Relaxed point defects in CaAl2P2 (R-3m)

Each is one defect in a periodic cell, named by the atoms that it adds and removes. Nearby atoms may have rearranged, and its site needn't be the most stable one. Unless it was free, the lattice is the bulk crystal's, which may come from another functional.

One Al vacancy (Al19Ca10P20, charge -1), relaxed in r2SCAN:
49
Lattice="-9.605 3.3273 0 -3.842 -4.4364 -8.3584 -5.763 -5.5455 8.3584" pbc="T T T"
P -9.629 -3.293 -6.473
P -5.757 -3.292 -6.469
Al -5.813 -5.539 -5.506
Al -11.545 -2.219 -5.468
Al -7.696 -2.202 -5.478
Al -13.392 -5.573 -2.939
Al -9.581 -5.478 -2.931
Al -5.756 -5.497 -2.928
Al -11.522 -2.218 -2.885
Al -7.68 -2.214 -2.892
Al -3.835 -2.237 -2.888
Al -9.653 1.074 -2.941
P -9.604 -7.768 -2.023
P -15.351 -4.441 -1.997
P -11.521 -4.437 -1.891
P -7.662 -4.424 -1.885
P -13.441 -1.12 -1.886
P -9.603 -1.108 -1.888
P -5.754 -1.118 -1.898
P -1.921 -1.129 -1.888
Ca -15.34 -6.655 0.02
Ca -11.539 -6.642 0.002
Ca -7.7 -6.632 0.038
Ca -9.582 -3.328 0.046
Ca -7.679 -0.022 0.016
Ca -3.846 -0.004 0.032
Ca -0.037 -0.036 0.023
Ca -5.704 -3.355 0.116
Ca -13.423 -3.262 0.119
Ca -11.569 -0.028 0.122
P -17.324 -5.577 1.87
P -9.624 -5.57 1.881
P -5.807 -5.588 1.876
P -13.461 -5.536 1.899
P -11.476 -2.243 1.897
P -7.645 -2.217 1.915
P -3.835 -2.159 1.899
P -9.608 1.102 1.915
Al -7.657 -4.487 2.831
Al -15.419 -4.4 2.836
Al -11.507 -4.392 2.843
Al -9.618 -1.166 2.849
Al -9.602 -7.76 2.882
Al -5.7 -1.102 2.85
Al -11.48 -4.472 5.417
Al -7.718 -4.489 5.411
Al -13.433 -1.11 5.73
P -13.444 -3.339 6.355
P -9.592 -3.339 6.452

One Al vacancy (Al19Ca10P20, charge -3), relaxed in r2SCAN:
49
Lattice="-9.605 3.3273 0 -3.842 -4.4364 -8.3584 -5.763 -5.5455 8.3584" pbc="T T T"
P -9.62 -3.304 -6.443
P -5.76 -3.308 -6.432
Al -5.827 -5.574 -5.487
Al -11.546 -2.229 -5.454
Al -7.695 -2.2 -5.463
Al -9.589 -5.58 -2.894
Al -5.748 -5.588 -2.889
Al -13.462 -5.529 -2.898
Al -11.517 -2.228 -2.873
Al -7.672 -2.23 -2.882
Al -3.825 -2.221 -2.878
Al -9.572 1.12 -2.894
P -9.622 -7.768 -1.869
P -15.338 -4.437 -1.864
P -11.514 -4.445 -1.906
P -7.662 -4.445 -1.897
P -13.438 -1.112 -1.902
P -9.594 -1.113 -1.895
P -5.753 -1.116 -1.895
P -1.908 -1.114 -1.891
Ca -7.7 -6.701 -0.019
Ca -15.392 -6.628 -0.024
Ca -11.536 -6.64 0.018
Ca -9.568 -3.354 0.021
Ca -7.679 -0.017 0.025
Ca -3.837 0.032 0.012
Ca -5.716 -3.362 0.103
Ca -13.445 -3.278 0.098
Ca -11.562 -0.025 0.092
P -5.846 -5.594 1.823
P -11.449 -2.261 1.813
P -3.836 -2.136 1.815
P -17.313 -5.572 1.93
P -9.623 -5.554 1.926
P -13.463 -5.537 1.917
P -7.657 -2.218 1.927
P -9.614 1.102 1.918
Al -9.607 -7.752 2.9
Al -7.636 -4.482 2.865
Al -15.395 -4.368 2.867
Al -11.525 -4.367 2.869
Al -9.653 -1.166 2.867
Al -5.688 -1.138 2.867
Al -13.433 -1.1 5.112
Al -11.554 -4.426 5.465
Al -7.662 -4.425 5.461
P -13.445 -3.336 6.494
P -9.607 -3.324 6.452
Ca -15.352 -2.212 8.343

One Al vacancy (Al19Ca10P20, charge -2, atomic moments summing to 0.3 μB), relaxed in r2SCAN:
49
Lattice="-9.605 3.3273 0 -3.842 -4.4364 -8.3584 -5.763 -5.5455 8.3584" pbc="T T T"
P -9.621 -3.298 -6.46
P -5.758 -3.302 -6.453
Al -5.82 -5.556 -5.498
Al -11.543 -2.223 -5.464
Al -7.693 -2.202 -5.471
Al -13.433 -5.547 -2.922
Al -9.586 -5.534 -2.913
Al -5.754 -5.546 -2.911
Al -11.519 -2.222 -2.882
Al -7.682 -2.223 -2.887
Al -3.828 -2.226 -2.883
Al -9.607 1.096 -2.921
P -9.602 -7.775 -1.934
P -15.356 -4.443 -1.921
P -11.52 -4.44 -1.9
P -7.663 -4.436 -1.891
P -13.441 -1.116 -1.899
P -9.602 -1.108 -1.888
P -5.757 -1.118 -1.899
P -1.908 -1.121 -1.891
Ca -7.696 -6.665 0.014
Ca -15.374 -6.641 -0.004
Ca -11.531 -6.643 0.007
Ca -9.576 -3.342 0.035
Ca -7.679 -0.013 0.021
Ca -3.84 0.008 0.019
Ca -9.611 3.316 0.001
Ca -5.705 -3.361 0.111
Ca -13.441 -3.269 0.106
Ca -11.572 -0.027 0.108
P -17.32 -5.573 1.902
P -9.624 -5.563 1.904
P -5.823 -5.589 1.853
P -13.463 -5.539 1.906
P -11.465 -2.253 1.85
P -7.649 -2.216 1.919
P -3.835 -2.146 1.855
P -9.61 1.104 1.915
Al -7.646 -4.484 2.847
Al -9.607 -7.755 2.891
Al -15.406 -4.384 2.85
Al -11.517 -4.379 2.852
Al -9.636 -1.167 2.854
Al -5.692 -1.119 2.858
Al -7.686 -4.455 5.434
Al -11.519 -4.449 5.439
Al -13.433 -1.109 5.446
P -13.445 -3.332 6.433
P -9.599 -3.329 6.45

One P vacancy (Al20Ca10P19, charge -1), loosely relaxed in r2SCAN:
49
Lattice="-9.605 3.3273 0 -3.842 -4.4364 -8.3584 -5.763 -5.5455 8.3584" pbc="T T T"
P -5.784 -3.314 -6.482
P -9.641 -3.314 -6.447
Al -7.701 -2.221 -5.464
Al -5.663 -5.474 -5.37
Al -11.58 -2.226 -5.422
Al -13.431 -5.564 -2.893
Al -9.504 -5.593 -2.887
Al -7.745 -2.233 -2.879
Al -9.663 1.089 -2.906
Al -5.089 -5.137 -2.779
Al -4.101 -2.383 -2.814
Al -11.826 -2.34 -2.801
P -9.58 -7.807 -1.917
P -11.449 -4.557 -1.914
P -7.541 -4.453 -1.927
P -15.293 -4.372 -1.925
P -2.012 -1.176 -1.934
P -9.739 -1.134 -1.944
P -5.867 -1.029 -1.883
Ca -9.592 -3.34 -0.058
Ca -11.571 -0.008 -0.054
Ca -15.385 -6.653 -0.024
Ca -11.503 -6.69 -0.033
Ca -7.639 -6.653 -0.046
Ca -13.396 -3.41 -0.035
Ca -5.786 -3.253 -0.002
Ca -7.738 0.019 -0.022
Ca -3.872 -0.006 -0.011
Ca -0.027 -0.016 -0.023
P -13.454 -5.552 1.887
P -17.322 -5.545 1.927
P -9.605 -5.547 1.885
P -5.733 -5.525 1.862
P -11.53 -2.217 1.853
P -7.682 -2.208 1.894
P -9.633 1.104 1.862
P -3.785 -2.187 1.97
Al -9.644 -7.757 2.939
Al -15.378 -4.429 2.874
Al -11.527 -4.433 2.872
Al -7.681 -4.441 2.867
Al -13.426 -1.104 2.896
Al -9.618 -1.102 2.878
Al -5.753 -1.098 2.901
Al -7.697 -4.492 5.449
Al -11.57 -4.415 5.456
Al -13.384 -1.081 5.473
P -9.614 -3.355 6.435
P -13.484 -3.31 6.435

One P vacancy (Al20Ca10P19, charge -3), relaxed in r2SCAN:
49
Lattice="-9.605 3.3273 0 -3.842 -4.4364 -8.3584 -5.763 -5.5455 8.3584" pbc="T T T"
P -5.766 -3.329 -6.453
P -9.635 -3.307 -6.442
Al -7.686 -2.219 -5.465
Al -11.578 -2.196 -5.352
Al -5.721 -5.516 -5.335
Al -13.452 -5.548 -2.9
Al -9.617 -5.504 -2.892
Al -7.677 -2.204 -2.871
Al -9.612 1.091 -2.886
Al -5.401 -5.313 -2.667
Al -3.823 -2.675 -2.677
Al -11.902 -1.983 -2.69
P -9.576 -7.744 -1.934
P -15.385 -4.467 -1.933
P -11.539 -4.46 -1.935
P -7.718 -4.426 -1.92
P -9.594 -1.122 -1.925
P -5.731 -1.097 -1.934
P -1.886 -1.078 -1.927
Ca -7.652 -6.639 -0.069
Ca -13.455 -3.335 -0.129
Ca -9.634 -3.318 -0.084
Ca -5.746 -3.334 -0.128
Ca -11.522 0.016 -0.115
Ca -7.677 -0.004 -0.065
Ca -3.843 -0.048 -0.056
Ca -15.388 -6.664 -0.039
Ca -11.514 -6.657 -0.043
P -11.547 -2.21 1.848
P -9.612 -5.581 1.929
P -17.299 -5.547 1.898
P -13.457 -5.537 1.868
P -5.761 -5.536 1.864
P -7.688 -2.224 1.853
P -3.821 -2.205 1.927
P -9.62 1.12 1.889
Al -15.381 -4.435 2.877
Al -11.534 -4.429 2.873
Al -7.688 -4.433 2.87
Al -13.454 -1.105 2.875
Al -9.616 -1.099 2.86
Al -5.772 -1.108 2.88
Al -9.611 -7.822 3.034
Al -11.533 -4.462 5.471
Al -7.641 -4.45 5.461
Al -13.436 -1.119 5.464
P -13.449 -3.332 6.429
P -9.593 -3.345 6.433
Ca -15.366 -2.219 8.339

One P vacancy (Al20Ca10P19, charge -2, atomic moments summing to 0.3 μB), loosely relaxed in r2SCAN:
49
Lattice="-9.605 3.3273 0 -3.842 -4.4364 -8.3584 -5.763 -5.5455 8.3584" pbc="T T T"
P -9.63 -3.323 -6.468
P -5.777 -3.319 -6.463
Al -7.702 -2.22 -5.468
Al -11.563 -2.234 -5.418
Al -5.643 -5.468 -5.296
Al -13.456 -5.564 -2.893
Al -9.552 -5.545 -2.882
Al -7.732 -2.23 -2.879
Al -9.651 1.085 -2.901
Al -3.991 -2.439 -2.79
Al -11.808 -2.238 -2.796
Al -5.067 -5.127 -2.643
P -9.585 -7.786 -1.93
P -11.499 -4.526 -1.921
P -15.339 -4.437 -1.924
P -7.631 -4.43 -1.924
P -9.689 -1.132 -1.943
P -5.82 -1.058 -1.905
P -1.97 -1.138 -1.934
Ca -7.635 -6.638 -0.076
Ca -13.44 -3.371 -0.082
Ca -9.612 -3.339 -0.071
Ca -11.588 -0.019 -0.11
Ca -15.395 -6.661 -0.033
Ca -11.509 -6.675 -0.035
Ca -5.77 -3.302 -0.049
Ca -7.723 0.002 -0.039
Ca -3.861 -0.023 -0.024
Ca -0.022 -0.014 -0.021
P -11.543 -2.213 1.844
P -9.607 -5.551 1.889
P -17.317 -5.55 1.912
P -13.461 -5.547 1.877
P -5.756 -5.534 1.884
P -7.685 -2.216 1.878
P -9.638 1.106 1.871
P -3.772 -2.184 1.989
Al -15.386 -4.436 2.876
Al -11.534 -4.43 2.865
Al -7.689 -4.437 2.873
Al -13.44 -1.107 2.893
Al -9.621 -1.105 2.87
Al -5.759 -1.103 2.896
Al -9.631 -7.763 2.958
Al -7.685 -4.473 5.454
Al -11.559 -4.436 5.459
Al -13.404 -1.106 5.473
P -9.611 -3.358 6.439
P -13.483 -3.331 6.434

One P vacancy (Al20Ca10P19, charge -4, atomic moments summing to 0.3 μB), relaxed in r2SCAN:
49
Lattice="-9.605 3.3273 0 -3.842 -4.4364 -8.3584 -5.763 -5.5455 8.3584" pbc="T T T"
P -9.62 -3.309 -6.464
P -5.769 -3.322 -6.453
Al -7.687 -2.213 -5.465
Al -5.742 -5.523 -5.329
Al -11.561 -2.204 -5.35
Al -13.452 -5.536 -2.884
Al -9.618 -5.491 -2.883
Al -7.682 -2.204 -2.861
Al -9.619 1.083 -2.87
Al -5.353 -5.285 -2.712
Al -3.83 -2.75 -2.704
Al -11.954 -1.956 -2.727
P -9.576 -7.746 -1.942
P -15.382 -4.456 -1.927
P -11.544 -4.449 -1.925
P -7.7 -4.427 -1.924
P -9.608 -1.125 -1.913
P -5.723 -1.119 -1.926
P -1.89 -1.093 -1.915
Ca -7.655 -6.635 -0.072
Ca -5.691 -3.365 -0.132
Ca -13.455 -3.254 -0.141
Ca -9.621 -3.31 -0.089
Ca -3.842 -0.058 -0.058
Ca -11.58 -0.018 -0.115
Ca -7.68 -0.013 -0.063
Ca -15.384 -6.657 -0.044
Ca -11.515 -6.646 -0.043
P -17.302 -5.55 1.893
P -9.611 -5.565 1.89
P -5.783 -5.553 1.898
P -13.456 -5.528 1.871
P -11.526 -2.225 1.882
P -7.689 -2.22 1.864
P -3.836 -2.185 1.93
P -9.619 1.125 1.89
Al -15.39 -4.446 2.892
Al -11.522 -4.436 2.882
Al -7.7 -4.435 2.876
Al -13.454 -1.1 2.851
Al -9.609 -1.093 2.876
Al -5.773 -1.097 2.887
Al -9.61 -7.796 3.033
Al -11.522 -4.487 5.479
Al -7.648 -4.467 5.468
Al -13.425 -1.112 5.453
P -13.442 -3.335 6.415
P -9.589 -3.349 6.432
Ca -15.369 -2.227 8.343

One interstitial Ca atom (Al20Ca11P20, charge +2), loosely relaxed in r2SCAN:
51
Lattice="-9.605 3.3273 0 -3.842 -4.4364 -8.3584 -5.763 -5.5455 8.3584" pbc="T T T"
P -5.868 -3.402 -6.583
P -9.626 -3.31 -6.503
Al -5.793 -5.593 -5.504
Al -7.715 -2.254 -5.501
Al -11.549 -2.244 -5.485
Al -5.777 -5.567 -2.927
Al -13.441 -5.519 -2.924
Al -9.582 -5.528 -2.928
Al -7.692 -2.251 -2.928
Al -3.981 -2.313 -2.86
Al -11.53 -2.235 -2.926
Al -9.462 1.025 -2.859
P -9.557 -7.746 -1.918
P -15.356 -4.437 -1.915
P -11.509 -4.442 -1.936
P -7.672 -4.442 -1.921
P -13.461 -1.148 -1.914
P -9.6 -1.146 -1.926
P -5.801 -1.11 -1.935
P -1.916 -1.119 -1.947
Ca -11.489 -6.659 -0.089
Ca -7.698 0.035 -0.052
Ca -3.913 -0.014 -0.064
Ca -15.354 -6.653 -0.039
Ca -7.655 -6.648 -0.031
Ca -13.421 -3.334 -0.045
Ca -9.61 -3.328 -0.044
Ca -5.769 -3.329 -0.034
Ca -11.534 -0.028 -0.015
P -13.331 -5.608 1.799
P -3.865 -2.228 1.847
P -7.694 -2.092 1.813
P -9.627 1.128 1.844
P -5.752 -5.55 1.923
P -17.289 -5.548 1.919
P -9.585 -5.547 1.912
P -11.522 -2.219 1.865
Al -9.87 -7.923 2.806
Al -15.099 -4.58 2.815
Al -7.667 -4.139 2.817
Al -11.494 -4.415 2.87
Al -13.425 -1.098 2.868
Al -9.641 -1.06 2.865
Al -5.741 -1.072 2.859
Ca -7.686 -6.662 3.744
Al -11.507 -4.437 5.427
Al -13.412 -1.097 5.428
Al -7.664 -4.286 5.505
P -13.407 -3.314 6.434
P -9.609 -3.306 6.431
Ca -15.345 -2.22 8.319

One interstitial Al atom (Al21Ca10P20, charge +1), loosely relaxed in r2SCAN:
51
Lattice="-9.605 3.3273 0 -3.842 -4.4364 -8.3584 -5.763 -5.5455 8.3584" pbc="T T T"
P -9.612 -3.325 -6.485
P -5.786 -3.336 -6.511
Al -5.774 -5.552 -5.501
Al -11.543 -2.241 -5.515
Al -7.693 -2.222 -5.504
Al -5.769 -5.561 -2.931
Al -13.446 -5.534 -2.93
Al -9.589 -5.535 -2.931
Al -3.955 -2.289 -2.889
Al -11.528 -2.23 -2.947
Al -7.685 -2.236 -2.934
Al -9.475 1.035 -2.902
P -9.575 -7.759 -1.928
P -15.363 -4.443 -1.928
P -11.518 -4.441 -1.947
P -7.674 -4.439 -1.93
P -13.445 -1.132 -1.932
P -9.608 -1.137 -1.933
P -5.78 -1.104 -1.928
P -1.92 -1.112 -1.889
Ca -15.361 -6.652 -0.022
Ca -11.512 -6.644 -0.046
Ca -7.665 -6.65 -0.034
Ca -13.43 -3.334 -0.05
Ca -9.617 -3.329 -0.046
Ca -5.762 -3.327 -0.031
Ca -11.538 -0.037 -0.002
Ca -7.697 0.001 -0.016
Ca -3.886 0.012 0.005
P -13.428 -5.563 1.845
P -9.619 -5.525 1.844
P -5.732 -5.532 1.844
P -17.294 -5.58 1.855
P -11.526 -2.221 1.867
P -7.69 -2.184 1.872
P -3.852 -2.214 1.866
P -9.628 1.109 1.855
Al -9.646 -7.788 2.796
Al -15.323 -4.46 2.796
Al -11.525 -4.432 2.845
Al -7.678 -4.387 2.793
Al -13.438 -1.101 2.847
Al -9.624 -1.098 2.863
Al -5.761 -1.1 2.863
Al -7.68 -6.65 4.065
Al -11.511 -4.442 5.414
Al -13.425 -1.112 5.418
Al -7.674 -4.311 5.48
P -13.414 -3.326 6.428
P -9.61 -3.322 6.43
Ca -15.337 -2.216 8.339

One interstitial Al atom (Al21Ca10P20, charge -1), relaxed in r2SCAN:
51
Lattice="-9.605 3.3273 0 -3.842 -4.4364 -8.3584 -5.763 -5.5455 8.3584" pbc="T T T"
P -9.644 -3.306 -6.467
P -5.739 -3.278 -6.463
Al -5.789 -5.5 -5.495
Al -11.563 -2.202 -5.51
Al -7.691 -2.175 -5.512
Al -8.675 0.574 -3.289
Al -13.475 -5.532 -2.933
Al -9.591 -5.519 -2.934
Al -5.793 -5.524 -2.925
Al -11.541 -2.175 -2.929
Al -7.732 -2.12 -2.931
Al -3.954 -2.194 -2.816
P -11.528 -4.417 -1.986
P -9.606 -7.747 -1.947
P -15.378 -4.414 -1.948
P -7.688 -4.415 -1.941
P -13.478 -1.091 -1.922
P -9.669 -1.114 -1.86
P -5.818 -1.104 -1.859
P -2.095 -1.007 -1.747
Ca -15.377 -6.653 -0.076
Ca -11.507 -6.66 -0.127
Ca -13.427 -3.317 -0.092
Ca -9.62 -3.323 -0.052
Ca -7.688 -6.64 -0.049
Ca -5.779 -3.318 -0.008
Ca -11.563 0.013 -0.011
Ca -7.738 0.007 -0.004
Ca -3.93 0.064 0.059
P -13.405 -5.591 1.676
P -17.311 -5.571 1.807
P -9.651 -5.522 1.824
P -5.733 -5.548 1.819
P -11.548 -2.224 1.853
P -7.718 -2.245 1.918
P -3.873 -2.193 1.893
P -9.65 1.117 1.882
Al -15.283 -4.505 2.675
Al -11.588 -4.457 2.826
Al -13.452 -1.106 2.845
Al -9.531 -7.69 2.877
Al -7.702 -4.56 2.878
Al -9.638 -1.116 2.859
Al -5.805 -1.1 2.865
Al -7.364 -6.839 4.35
Al -11.624 -4.478 5.409
Al -13.452 -1.109 5.427
Al -7.735 -4.356 5.519
P -9.66 -3.314 6.387
P -13.441 -3.277 6.472
Ca -5.783 -5.564 8.299

One interstitial P atom (Al20Ca10P21, charge +1), relaxed in r2SCAN:
51
Lattice="-9.605 3.3273 0 -3.842 -4.4364 -8.3584 -5.763 -5.5455 8.3584" pbc="T T T"
Ca -3.851 -4.435 -8.336
P -9.643 -3.343 -6.401
P -5.816 -3.335 -6.437
Al -11.585 -2.284 -5.511
Al -5.762 -5.538 -5.414
Al -7.717 -2.215 -5.42
P -12.565 -0.597 -4.016
Al -13.48 -5.567 -2.869
Al -9.594 -5.577 -2.863
Al -5.846 -5.602 -2.85
Al -9.652 1.074 -2.876
Al -11.368 -2.303 -2.777
Al -7.67 -2.236 -2.848
Al -3.835 -2.055 -2.755
P -15.39 -4.471 -1.856
P -11.538 -4.492 -1.879
P -13.489 -1.135 -1.932
P -9.604 -7.765 -1.841
P -7.705 -4.442 -1.844
P -9.568 -1.123 -1.818
P -5.775 -1.085 -1.836
P -1.907 -1.078 -1.828
Ca -15.364 -6.68 0.005
Ca -11.54 -6.657 0.041
Ca -7.686 -6.643 0.029
Ca -13.473 -3.378 0.038
Ca -9.618 -3.365 0.07
Ca -5.806 -3.311 0.066
Ca -11.547 -0.01 0.057
Ca -7.705 -0.007 0.056
Ca -3.854 0.002 0.062
P -13.464 -5.559 1.933
P -17.286 -5.542 1.904
P -5.77 -5.538 1.92
P -11.559 -2.236 1.916
P -3.852 -2.228 1.934
P -9.646 1.073 1.924
P -9.621 -5.547 1.986
P -7.704 -2.236 1.952
Al -9.699 -7.778 2.861
Al -15.369 -4.428 2.907
Al -11.566 -4.435 2.941
Al -7.682 -4.448 2.942
Al -13.46 -1.113 2.932
Al -9.64 -1.144 2.922
Al -5.773 -1.138 2.928
Al -11.557 -4.414 5.508
Al -7.676 -4.415 5.512
Al -13.473 -1.138 5.505
P -13.483 -3.348 6.502
P -9.617 -3.336 6.489

One interstitial P atom (Al20Ca10P21, charge +3), loosely relaxed in r2SCAN:
51
Lattice="-9.605 3.3273 0 -3.842 -4.4364 -8.3584 -5.763 -5.5455 8.3584" pbc="T T T"
P -5.841 -3.342 -6.476
P -9.645 -3.317 -6.325
Al -11.633 -2.262 -5.714
Al -5.785 -5.545 -5.437
Al -7.698 -2.172 -5.427
P -12.385 -0.497 -4.219
Al -9.55 -5.559 -2.877
Al -5.809 -5.584 -2.864
Al -13.482 -5.536 -2.89
Al -7.657 -2.259 -2.881
Al -9.56 1.116 -2.862
Al -3.725 -2.217 -2.608
Al -11.458 -2.117 -2.607
P -11.507 -4.384 -2.022
P -5.701 -1.121 -1.997
P -15.364 -4.441 -1.857
P -7.675 -4.431 -1.86
P -1.859 -1.072 -1.868
P -9.577 -7.747 -1.843
P -13.491 -1.136 -1.818
P -9.524 -1.096 -1.849
Ca -15.311 -6.66 -0.01
Ca -11.535 -6.626 -0.038
Ca -7.656 -6.603 0.011
Ca -13.455 -3.36 0.049
Ca -7.651 -0.023 0.018
Ca -3.863 0.019 0.011
Ca -9.582 -3.338 0.076
Ca -5.792 -3.316 0.07
Ca -11.525 0.001 0.075
P -17.221 -5.505 1.941
P -13.427 -5.544 1.909
P -5.744 -5.525 1.918
P -11.534 -2.231 1.904
P -7.688 -2.222 1.94
P -3.848 -2.206 1.902
P -9.661 1.072 1.899
P -9.6 -5.577 2.061
Al -9.706 -7.835 2.65
Al -15.258 -4.365 2.929
Al -11.555 -4.416 2.932
Al -7.628 -4.431 2.946
Al -9.626 -1.153 2.913
Al -5.757 -1.154 2.933
Al -13.435 -1.092 2.922
Al -11.517 -4.386 5.481
Al -7.649 -4.386 5.502
Al -13.434 -1.11 5.495
P -13.42 -3.324 6.521
P -9.587 -3.312 6.469
Ca -15.368 -2.223 8.329

One interstitial P atom (Al20Ca10P21, charge -1), loosely relaxed in r2SCAN:
51
Lattice="-9.605 3.3273 0 -3.842 -4.4364 -8.3584 -5.763 -5.5455 8.3584" pbc="T T T"
P -9.58 -3.335 -6.509
P -5.739 -3.304 -6.454
Al -7.677 -2.251 -5.458
Al -5.67 -5.485 -5.363
Al -11.495 -2.234 -5.424
P -13.075 -0.537 -3.565
Al -3.75 -1.632 -3.118
Al -13.418 -5.55 -2.875
Al -9.571 -5.545 -2.886
Al -11.459 -2.257 -2.879
Al -7.633 -2.24 -2.885
Al -9.636 1.09 -2.884
Al -5.741 -5.617 -2.797
P -9.565 -7.764 -1.917
P -15.368 -4.521 -1.865
P -11.489 -4.487 -1.877
P -7.654 -4.437 -1.881
P -9.573 -1.108 -1.889
P -5.726 -1.11 -1.868
P -1.85 -1.049 -1.809
P -13.485 -1.392 -1.582
Ca -9.607 -3.276 -0.054
Ca -15.352 -6.691 -0.011
Ca -11.504 -6.67 -0.014
Ca -19.16 -6.63 0.023
Ca -7.653 -6.647 -0.024
Ca -11.527 -0.001 0.039
Ca -7.668 0.013 0.015
Ca -3.805 -0.015 0.028
Ca -13.416 -3.463 0.107
Ca -5.759 -3.323 0.074
P -9.588 -5.434 1.719
P -17.278 -5.538 1.904
P -5.755 -5.545 1.929
P -11.518 -2.21 1.928
P -7.673 -2.203 1.919
P -3.8 -2.193 1.942
P -9.583 1.119 1.921
P -13.438 -5.575 1.959
Al -9.599 -7.599 2.759
Al -15.385 -4.44 2.91
Al -11.478 -4.447 2.89
Al -7.707 -4.443 2.882
Al -13.433 -1.087 2.909
Al -9.594 -1.096 2.91
Al -5.739 -1.089 2.895
Al -11.509 -4.455 5.475
Al -7.654 -4.431 5.474
Al -13.43 -1.152 5.474
P -13.448 -3.361 6.442
P -9.585 -3.34 6.461

One interstitial P atom (Al20Ca10P21, charge -3), loosely relaxed in r2SCAN:
51
Lattice="-9.605 3.3273 0 -3.842 -4.4364 -8.3584 -5.763 -5.5455 8.3584" pbc="T T T"
Ca -3.884 -4.38 -8.217
P -9.637 -3.322 -6.341
P -5.826 -3.314 -6.292
Al -5.842 -5.582 -5.381
Al -11.565 -2.219 -5.369
Al -7.751 -2.192 -5.352
Al -9.623 -5.711 -2.775
Al -13.562 -5.587 -2.792
Al -5.803 -5.621 -2.792
Al -11.537 -2.243 -2.807
Al -7.688 -2.199 -2.805
Al -3.858 -2.17 -2.809
Al -9.562 1.22 -2.774
P -7.717 -4.453 -1.876
P -11.538 -4.447 -1.864
P -13.461 -1.093 -1.883
P -9.61 -1.08 -1.857
P -5.772 -1.083 -1.833
P -1.922 -1.062 -1.829
P -15.324 -4.399 -1.661
P -9.872 -7.625 -1.385
Ca -7.777 -6.694 0.037
Ca -9.604 -3.368 -0.016
Ca -13.436 -3.305 0.024
Ca -5.808 -3.326 -0.02
Ca -11.524 0.043 -0.004
Ca -3.854 0.067 0.03
Ca -15.424 -6.63 0.15
Ca -7.693 -0.034 0.138
Ca -11.696 -6.554 0.252
P -5.858 -5.566 1.772
P -11.523 -2.208 1.819
P -3.86 -2.143 1.786
P -9.635 -5.465 2.03
P -7.706 -2.227 1.97
P -9.655 1.107 1.996
P -17.335 -5.511 2.063
P -13.526 -5.479 2.059
Al -13.512 -1.095 2.631
Al -9.66 -7.688 2.989
Al -7.62 -4.406 3.021
Al -15.415 -4.319 2.994
Al -11.566 -4.34 3.01
Al -5.752 -1.199 3.014
Al -9.673 -1.132 2.982
P -4.911 -3.92 4.607
Al -12.613 -1.608 5.273
Al -7.551 -4.354 5.593
Al -11.585 -4.266 5.58
P -9.618 -3.324 6.597
P -13.486 -3.393 6.778

One interstitial P atom (Al20Ca10P21, charge +2, atomic moments summing to 0.4 μB), loosely relaxed in r2SCAN:
51
Lattice="-9.605 3.3273 0 -3.842 -4.4364 -8.3584 -5.763 -5.5455 8.3584" pbc="T T T"
P -5.821 -3.331 -6.468
P -9.62 -3.336 -6.387
Al -11.587 -2.324 -5.608
Al -5.754 -5.533 -5.424
Al -7.697 -2.188 -5.432
P -12.401 -0.511 -4.227
Al -9.556 -5.561 -2.878
Al -5.792 -5.573 -2.852
Al -13.471 -5.545 -2.883
Al -7.659 -2.243 -2.875
Al -9.584 1.109 -2.873
Al -11.441 -2.17 -2.715
Al -3.759 -2.177 -2.711
P -11.51 -4.419 -1.975
P -15.366 -4.446 -1.857
P -7.675 -4.431 -1.86
P -9.542 -1.101 -1.854
P -5.72 -1.106 -1.944
P -1.872 -1.074 -1.865
P -9.578 -7.75 -1.846
P -13.473 -1.126 -1.844
Ca -19.203 -6.651 -0.003
Ca -15.323 -6.665 -0.002
Ca -11.528 -6.627 -0.019
Ca -7.662 -6.61 0.022
Ca -13.451 -3.352 0.037
Ca -7.663 -0.014 0.012
Ca -3.844 0.008 0.014
Ca -9.587 -3.335 0.053
Ca -5.781 -3.31 0.061
Ca -11.528 -0.004 0.053
P -13.431 -5.545 1.91
P -5.746 -5.521 1.919
P -11.533 -2.224 1.904
P -7.681 -2.218 1.937
P -3.829 -2.208 1.914
P -9.643 1.071 1.898
P -17.242 -5.519 1.976
P -9.601 -5.534 2.006
Al -9.734 -7.761 2.769
Al -15.28 -4.379 2.921
Al -11.553 -4.409 2.93
Al -7.641 -4.422 2.941
Al -13.43 -1.091 2.922
Al -9.622 -1.145 2.912
Al -5.745 -1.146 2.924
Al -11.525 -4.396 5.487
Al -7.653 -4.396 5.504
Al -13.44 -1.111 5.494
P -13.433 -3.32 6.509
P -9.593 -3.317 6.473

One interstitial P atom (Al20Ca10P21, charge -2, atomic moments summing to 0.3 μB), loosely relaxed in r2SCAN:
51
Lattice="-9.605 3.3273 0 -3.842 -4.4364 -8.3584 -5.763 -5.5455 8.3584" pbc="T T T"
Ca -3.892 -4.38 -8.22
P -9.632 -3.323 -6.351
P -5.824 -3.314 -6.303
Al -5.837 -5.577 -5.397
Al -11.556 -2.212 -5.372
Al -7.748 -2.2 -5.352
Al -9.611 -5.7 -2.783
Al -13.462 -5.556 -2.789
Al -5.807 -5.621 -2.819
Al -11.535 -2.228 -2.811
Al -7.701 -2.215 -2.807
Al -3.848 -2.186 -2.816
Al -9.58 1.205 -2.784
P -7.708 -4.465 -1.865
P -11.516 -4.428 -1.852
P -13.471 -1.103 -1.881
P -9.61 -1.08 -1.849
P -5.774 -1.095 -1.847
P -1.922 -1.069 -1.824
P -15.307 -4.441 -1.713
P -9.887 -7.62 -1.395
Ca -7.776 -6.685 0.045
Ca -9.599 -3.357 0.01
Ca -13.438 -3.306 0.03
Ca -5.803 -3.325 -0.011
Ca -11.53 0.035 0.003
Ca -3.853 0.068 0.023
Ca -7.685 -0.035 0.133
Ca -15.412 -6.637 0.167
Ca -11.702 -6.551 0.254
P -5.847 -5.564 1.791
P -3.862 -2.143 1.788
P -11.526 -2.201 1.851
P -17.331 -5.51 2.045
P -9.645 -5.478 2.031
P -7.702 -2.225 1.976
P -9.643 1.114 1.989
P -13.521 -5.481 2.072
Al -13.511 -1.08 2.654
Al -9.657 -7.702 2.984
Al -7.637 -4.413 3.021
Al -15.42 -4.329 2.992
Al -11.565 -4.342 3.005
Al -5.753 -1.178 3.007
Al -9.649 -1.119 2.975
P -4.948 -3.852 4.634
Al -12.733 -1.565 5.343
Al -11.57 -4.351 5.586
Al -7.582 -4.365 5.593
P -9.639 -3.312 6.571
P -13.463 -3.399 6.734
